Relaxed structures from a DFT study of one Cu atom on free-standing graphene with a Stone-Wales defect

They can include metastable forms and reference structures, such as a clean host or a free molecule. Learned potentials proposed many of the starting structures, and made any amorphous part.

A slab (C72Cu, net moment 1 μB), relaxed in r2SCAN+rVV10:
73
Lattice="14.7285 0 0 -7.3642 12.7552 0 0 0 14" pbc="T T F"
C 5.481 8.035 5.542
C 6.714 8.708 5.523
C 4.239 8.752 5.54
C 6.655 10.081 5.511
C 4.204 10.156 5.518
C 5.422 10.791 5.505
C 3.023 8.1 5.748
C 7.966 8.081 5.729
C 3.035 10.928 5.722
C 5.524 6.655 5.751
C 8.002 6.667 5.834
C 1.798 8.838 5.844
C 1.794 10.252 5.828
C 7.727 10.912 5.809
C 5.603 12.137 5.8
C 6.775 5.964 5.85
C 9.137 8.874 5.9
C 3.136 12.338 5.893
C 11.801 0.237 5.978
C 9.262 0.304 6.033
C 6.8 4.563 6.034
C 4.303 5.999 5.957
C 9.235 5.972 5.993
C 3.065 6.714 5.955
C -4.347 8.161 6.032
C 0.572 8.16 6.024
C -5.677 10.328 5.987
C 0.575 10.972 5.989
C 7.045 12.191 6.012
C 9.291 1.716 6.115
C 8.049 2.434 6.145
C 8.038 3.85 6.085
C 9.269 4.549 6.076
C 10.432 6.72 6.061
C -1.895 8.176 6.134
C -3.138 8.892 6.108
C -0.663 8.874 6.075
C -0.674 10.29 6.07
C 0.625 12.382 6.062
C 6.754 0.34 6.192
C 11.81 1.668 6.201
C 6.801 1.752 6.217
C 10.553 2.397 6.166
C 10.51 3.832 6.175
C 5.571 3.885 6.191
C 4.345 4.621 6.211
C 11.717 4.566 6.249
C -3.061 6.007 6.186
C 1.85 6.064 6.207
C -1.862 6.754 6.205
C 0.6 6.756 6.18
C -3.177 10.325 6.16
C -1.914 11.006 6.172
C -4.436 11.05 6.202
C 5.579 2.476 6.31
C -0.624 6.059 6.294
C -1.882 12.417 6.253
C 4.246 0.385 6.41
C 13.041 2.4 6.418
C -1.767 3.857 6.398
C -4.412 12.476 6.426
C 4.343 1.805 6.476
C 3.136 3.979 6.472
C -0.587 4.651 6.455
C 1.897 4.695 6.469
C 0.282 0.499 6.59
C -0.368 1.827 6.635
C 3.174 2.586 6.629
C 0.672 4.033 6.611
C 1.782 0.573 6.703
C 1.961 1.958 6.787
C 0.731 2.665 6.757
Cu 0.803 0.032 8.495

A slab (C72Cu, net moment 1 μB), relaxed in r2SCAN+rVV10:
73
Lattice="14.7285 0 0 -7.3642 12.7552 0 0 0 14" pbc="T T F"
C 6.637 10.094 5.521
C 5.405 10.804 5.514
C 5.464 8.048 5.607
C 6.696 8.72 5.561
C 4.222 8.765 5.604
C 4.187 10.168 5.553
C 5.508 6.672 5.837
C 3.008 8.116 5.832
C 7.95 8.095 5.764
C 3.019 10.942 5.753
C 7.712 10.928 5.801
C 5.587 12.154 5.79
C 6.759 5.981 5.923
C 7.985 6.683 5.885
C 1.783 8.854 5.915
C 9.121 8.89 5.918
C 1.778 10.267 5.875
C 3.119 12.354 5.907
C 11.786 0.254 5.978
C 9.219 5.988 6.034
C -5.692 10.345 5.99
C 0.559 10.988 6.025
C 7.031 12.21 5.992
C 9.246 0.321 6.052
C 9.276 1.732 6.138
C 8.022 3.866 6.137
C 6.785 4.58 6.107
C 9.254 4.565 6.117
C 4.289 6.018 6.059
C 3.051 6.733 6.058
C 10.417 6.736 6.094
C -4.362 8.177 6.057
C 0.557 8.176 6.097
C -3.154 8.908 6.135
C -0.679 8.89 6.127
C -0.69 10.306 6.108
C 0.608 12.399 6.089
C 6.738 0.357 6.223
C 11.795 1.684 6.206
C 10.537 2.413 6.184
C 8.034 2.45 6.185
C 10.495 3.848 6.203
C -3.076 6.023 6.222
C -1.911 8.192 6.178
C -3.193 10.341 6.179
C -1.931 11.023 6.197
C -4.452 11.067 6.209
C 6.785 1.768 6.26
C 5.557 3.903 6.272
C 4.331 4.639 6.309
C 11.702 4.581 6.28
C 1.835 6.082 6.305
C -1.878 6.77 6.254
C 0.585 6.774 6.263
C -1.898 12.434 6.28
C 4.23 0.4 6.438
C 13.025 2.415 6.43
C 5.563 2.492 6.371
C -1.783 3.872 6.43
C -0.64 6.076 6.359
C -4.428 12.492 6.438
C 4.327 1.819 6.527
C -0.604 4.667 6.51
C 0.266 0.514 6.578
C -0.384 1.84 6.644
C 3.121 3.995 6.56
C 1.881 4.711 6.557
C 1.763 0.586 6.712
C 3.157 2.599 6.692
C 0.654 4.047 6.674
C 1.942 1.969 6.825
C 0.712 2.676 6.795
Cu 0.766 0.023 8.486

A slab (C72Cu, net moment 1 μB), relaxed in r2SCAN+rVV10:
73
Lattice="14.7285 0 0 -7.3642 12.7552 0 0 0 14" pbc="T T F"
C 6.631 10.094 5.517
C 5.399 10.806 5.523
C 5.457 8.05 5.624
C 6.689 8.722 5.565
C 4.215 8.768 5.627
C 4.18 10.17 5.571
C 7.944 8.097 5.764
C 3.013 10.944 5.773
C 7.709 10.928 5.788
C 5.585 12.155 5.797
C 6.753 5.984 5.936
C 5.501 6.676 5.857
C 7.979 6.685 5.89
C 3.002 8.118 5.861
C 1.777 8.856 5.944
C 9.116 8.891 5.914
C 1.772 10.268 5.899
C 3.115 12.356 5.922
C 11.782 0.255 5.989
C 9.213 5.99 6.037
C -5.697 10.346 5.979
C 0.553 10.99 6.044
C 7.036 12.207 5.986
C 9.24 0.323 6.062
C 9.268 1.735 6.14
C 8.016 3.869 6.14
C 6.779 4.583 6.117
C 9.247 4.568 6.119
C 4.283 6.021 6.086
C 3.045 6.736 6.087
C 10.411 6.738 6.098
C -4.368 8.179 6.06
C 0.551 8.178 6.127
C -3.161 8.911 6.146
C -0.697 10.308 6.128
C 0.602 12.401 6.101
C 6.731 0.359 6.231
C 11.787 1.69 6.21
C 10.529 2.417 6.183
C 8.027 2.453 6.188
C 10.488 3.851 6.204
C -3.083 6.026 6.233
C -1.918 8.194 6.197
C -0.686 8.893 6.152
C -3.202 10.344 6.19
C -1.938 11.025 6.211
C -4.462 11.069 6.21
C 6.779 1.771 6.265
C 5.551 3.905 6.285
C 4.327 4.643 6.331
C 11.694 4.585 6.287
C 1.829 6.083 6.335
C -1.885 6.772 6.273
C 0.579 6.776 6.295
C -1.907 12.437 6.288
C 4.221 0.404 6.439
C 13.009 2.423 6.441
C 5.559 2.495 6.376
C -1.791 3.875 6.446
C -0.647 6.076 6.388
C -4.444 12.5 6.435
C 4.32 1.822 6.525
C -0.611 4.668 6.542
C 0.289 0.499 6.575
C 1.762 0.599 6.647
C 3.116 3.997 6.581
C 1.876 4.712 6.583
C -0.398 1.831 6.715
C 3.154 2.601 6.692
C 0.648 4.045 6.709
C 1.938 1.966 6.807
C 0.71 2.677 6.836
Cu -0.394 0.686 8.483

A slab (C72Cu, net moment 1 μB), relaxed in r2SCAN+rVV10:
73
Lattice="14.7285 0 0 -7.3642 12.7552 0 0 0 14" pbc="T T F"
C 5.503 3.911 5.936
C 4.274 4.623 5.91
C 6.733 4.615 5.923
C 1.811 6.046 5.934
C 4.268 6.038 5.865
C 6.728 6.033 5.933
C 3.039 6.748 5.882
C 5.497 6.741 5.907
C 3.033 8.163 5.933
C 6.734 1.783 6.044
C 5.503 2.494 6.04
C 7.966 2.488 6.038
C 3.05 3.931 6.04
C 7.962 3.906 5.992
C 9.192 4.612 6.036
C -0.643 6.047 6.046
C 9.187 6.03 6.039
C 7.956 6.741 6.035
C 0.581 6.754 5.97
C 5.485 8.147 6.035
C 0.576 8.17 5.974
C 1.805 8.874 5.97
C 4.259 8.861 6.049
C 1.805 10.288 6.046
C 6.726 0.368 6.092
C 9.191 1.778 6.146
C 10.419 3.905 6.144
C 1.819 4.636 6.052
C -3.093 6.04 6.083
C 10.408 6.745 6.087
C -1.872 6.757 6.064
C -1.878 8.175 6.101
C -0.651 8.879 6.059
C -0.655 10.293 6.103
C 0.576 10.997 6.067
C 0.585 12.413 6.087
C 9.176 0.363 6.153
C 4.287 1.799 6.225
C -0.635 4.636 6.184
C 11.637 4.625 6.15
C 7.949 8.142 6.22
C -4.32 8.158 6.203
C -3.106 8.882 6.233
C -1.882 11.002 6.235
C 3.031 10.986 6.184
C -1.863 12.417 6.207
C 3.064 2.533 6.276
C 10.431 2.48 6.254
C -1.864 3.929 6.28
C 0.601 3.942 6.261
C 6.702 8.834 6.271
C 4.25 10.263 6.258
C 3.029 12.404 6.281
C 4.292 0.378 6.366
C 9.183 8.847 6.362
C -3.117 10.302 6.38
C 11.638 1.784 6.519
C 11.601 0.333 6.585
C 12.875 2.542 6.585
C 1.893 1.896 6.719
C 0.612 2.578 6.669
C 6.668 10.166 6.715
C 5.438 10.935 6.666
C -4.329 11.002 6.706
C -5.547 10.207 6.761
C -4.251 12.454 6.763
C -0.628 1.969 6.962
C 5.347 12.313 6.959
C 2.055 0.563 7.207
C 7.904 10.691 7.203
Cu 14.073 0.378 7.895
C 1.157 0.098 8.135
C 7.858 11.704 8.126

A slab (C72Cu, net moment 1 μB), relaxed in r2SCAN+rVV10:
73
Lattice="14.7285 0 0 -7.3642 12.7552 0 0 0 14" pbc="T T F"
C 6.028 11.785 5.835
C 7.496 11.81 5.933
C 0.647 0.203 6.49
C 5.551 10.611 6.456
C 7.919 10.593 6.553
C 6.727 9.89 6.796
C 4.3 10.199 7.015
Cu 13.567 0.395 7.07
C -5.563 10.205 7.075
C 1.816 0.532 7.154
C -4.355 11.022 7.175
C 3.119 11.016 7.238
C -4.341 12.466 7.211
C 6.722 8.684 7.434
C -3.116 10.324 7.429
C 1.877 10.326 7.447
C 3.147 12.47 7.424
C 4.255 0.391 7.493
C 4.281 8.83 7.451
C 9.179 8.843 7.525
C -1.866 11.029 7.481
C 0.626 11.032 7.513
C -1.862 12.442 7.512
C 6.742 0.387 7.621
C 9.239 0.393 7.613
C 11.697 0.494 7.562
C 5.479 8.076 7.631
C -3.101 8.914 7.641
C 1.842 8.903 7.613
C -0.62 10.329 7.555
C 0.628 12.445 7.562
C 4.258 1.795 7.738
C 1.807 1.852 7.727
C 7.968 8.095 7.682
C -4.322 8.186 7.746
C 3.053 8.173 7.699
C -0.628 8.917 7.688
C 6.728 1.793 7.79
C 9.197 1.8 7.829
C -1.864 8.22 7.784
C 0.606 8.214 7.766
C -0.668 1.921 7.948
C 11.623 1.856 7.886
C 3.03 2.514 7.887
C 5.49 2.49 7.868
C 7.957 2.496 7.904
C 5.485 6.708 7.936
C 3.047 6.769 7.937
C 10.398 2.538 7.966
C 0.571 2.558 7.965
C 5.49 3.901 8.022
C 7.954 3.906 8.042
C 4.257 6.028 8.012
C 6.722 6.018 8.028
C 9.188 6.046 8.05
C 1.819 6.081 8.029
C 7.958 6.722 7.966
C -1.864 6.813 7.987
C 0.598 6.808 7.966
C 10.403 6.785 7.979
C 12.855 2.605 8.057
C 3.032 3.929 8.058
C 10.405 3.949 8.098
C 0.586 3.972 8.119
C 4.26 4.617 8.063
C 6.719 4.605 8.064
C 9.179 4.634 8.095
C 1.818 4.664 8.096
C 11.625 4.689 8.14
C -3.095 6.098 8.062
C -0.633 6.113 8.067
C -1.871 4.004 8.165
C -0.635 4.696 8.161

A slab (C72Cu, net moment 1 μB), relaxed in r2SCAN+rVV10:
73
Lattice="14.7285 0 0 -7.3642 12.7552 0 0 0 14" pbc="T T F"
C 1.943 1.95 5.504
C 3.161 2.586 5.516
C 0.71 2.661 5.51
C 0.651 4.034 5.523
C 3.127 3.99 5.537
C 1.884 4.707 5.54
C 4.33 1.814 5.719
C 4.342 4.642 5.746
C -0.601 4.661 5.73
C 1.762 0.605 5.799
C -0.362 1.829 5.809
C 5.572 2.49 5.826
C 5.567 3.904 5.842
C -0.636 6.075 5.835
C 1.841 6.086 5.75
C 4.229 0.404 5.891
C -1.771 3.868 5.901
C 0.59 6.778 5.851
C 0.32 0.551 6.013
C 6.79 1.77 5.987
C 13.042 2.414 5.988
C 6.793 4.582 6.024
C 11.712 4.58 6.034
C 4.301 6.027 5.954
C 3.062 6.743 5.955
C -1.869 6.77 5.995
C 0.565 8.179 6.034
C -1.897 12.438 6.03
C -4.436 12.505 5.977
C 6.741 0.36 6.06
C 8.039 2.452 6.07
C 10.504 3.849 6.111
C 8.029 3.868 6.076
C 9.261 4.566 6.137
C -3.066 6.022 6.064
C -1.904 8.193 6.079
C -0.672 8.892 6.086
C -0.684 10.308 6.144
C -1.926 11.026 6.114
C 9.279 1.736 6.172
C 11.801 1.692 6.204
C 10.543 2.417 6.162
C 6.766 5.986 6.181
C 9.227 5.988 6.209
C 5.515 6.679 6.205
C 10.426 6.735 6.19
C 3.02 8.121 6.209
C -3.145 8.91 6.178
C 1.794 8.856 6.19
C -3.187 10.344 6.167
C 0.564 10.99 6.216
C -4.445 11.074 6.202
C 0.611 12.402 6.191
C 9.247 0.325 6.252
C 7.989 6.683 6.297
C -4.352 8.176 6.253
C 1.787 10.266 6.309
C 11.777 0.266 6.427
C 9.132 8.885 6.402
C -5.675 10.342 6.42
C 3.119 12.357 6.41
C 5.468 8.047 6.466
C 7.953 8.09 6.458
C 4.23 8.764 6.468
C 3.022 10.937 6.474
C 6.693 8.709 6.61
C 4.192 10.156 6.627
C 7.733 10.915 6.637
C 7.084 12.244 6.591
C 5.583 12.169 6.704
C 6.635 10.077 6.758
C 5.404 10.784 6.787
Cu 6.564 12.71 8.496
